Relaxed structures: In0.1875Ga0.8125As0.5625P0.4375/AlAs0.875P0.125 on GaAs(001)

Each layer is strained to the substrate's lattice, and an alloy is one quasirandom cell.

A superlattice of the two layers (Al24As34Ga20In4P14), relaxed in r2SCAN:
96
Lattice="7.9917 0 0 0 7.9917 0 0 0 33.7572" pbc="T T T"
In 0.04 0.013 0.73
Ga 0.005 3.984 0.716
Ga 3.991 3.997 0.68
Ga 3.961 7.982 0.741
As 2.025 3.991 2.125
As 5.969 3.984 2.11
As 5.905 0 2.201
P 2.098 7.983 2.206
Ga 2.081 1.967 3.533
Ga 2.04 6.01 3.548
Ga 5.967 5.967 3.55
Ga 5.923 2.013 3.569
P 7.985 5.927 4.809
As 0.012 2.058 4.872
P 4.017 5.997 4.912
P 3.994 1.979 4.96
Ga 4.005 4.01 6.215
Ga 7.978 4.067 6.257
Ga 4.017 7.959 6.312
In 7.97 7.919 6.363
As 2.023 4.103 7.606
As 5.96 4.013 7.691
P 2.115 7.876 7.711
P 5.877 7.978 7.801
In 2.033 1.987 9.089
Ga 5.938 1.978 9.107
Ga 2.093 6.002 9.131
Ga 5.905 6.017 9.148
As 0.011 5.939 10.447
As 7.896 2.067 10.54
P 3.99 6 10.579
As 4.072 1.99 10.675
Ga 7.973 4.029 11.964
Ga 4.009 4.069 11.969
Ga 3.971 7.918 12.022
In 0.037 7.973 12.053
As 2.003 4.016 13.373
As 5.987 4.041 13.41
P 2.111 7.972 13.493
As 5.894 7.958 13.507
Ga 2.072 1.987 14.781
Ga 5.929 2.023 14.812
Ga 2.02 6.004 14.84
Ga 5.981 5.978 14.904
As 0.007 2.004 16.147
P 3.995 2.026 16.196
P 0.013 5.991 16.182
P 3.989 5.972 16.22
Al 3.997 0.005 17.49
Al 7.965 4.034 17.543
Al 0.003 7.957 17.514
Al 4.025 3.996 17.552
As 2.005 0.002 18.92
As 5.99 0 18.914
As 1.996 3.999 18.933
P 5.998 4.001 18.91
Al 1.991 2 20.339
Al 6.003 2.044 20.29
Al 2.005 5.997 20.338
Al 5.989 5.953 20.292
As 4.009 2.007 21.728
As 4.008 5.989 21.738
As 7.981 5.99 21.729
As 7.981 2.006 21.751
Al 4.004 0.004 23.147
Al -0.001 4.009 23.169
Al 3.997 3.995 23.158
Al 7.984 7.982 23.158
As 2.005 4.007 24.581
As 5.988 4.007 24.582
As 2.003 7.984 24.577
As 5.989 7.984 24.578
Al 1.997 2.003 25.988
Al 5.994 1.996 25.977
Al 2.039 5.991 26.024
Al 5.953 5.998 26.014
As 4.003 1.998 27.394
As 7.983 2.007 27.405
P 4.004 5.994 27.39
As 7.984 5.986 27.402
Al 4.041 4.04 28.767
Al 7.944 3.999 28.839
Al 3.998 7.947 28.765
Al 7.987 7.99 28.805
As 2.027 4.004 30.163
P 5.962 4.004 30.186
As 2.006 7.982 30.202
As 5.983 7.984 30.21
Al 2.025 2.017 31.588
Al 5.961 2.048 31.57
Al 5.977 5.943 31.585
Al 2.008 5.974 31.606
As 7.99 2.093 32.938
As 3.992 1.985 33.042
As 7.988 5.9 32.972
As 3.993 6 33.035
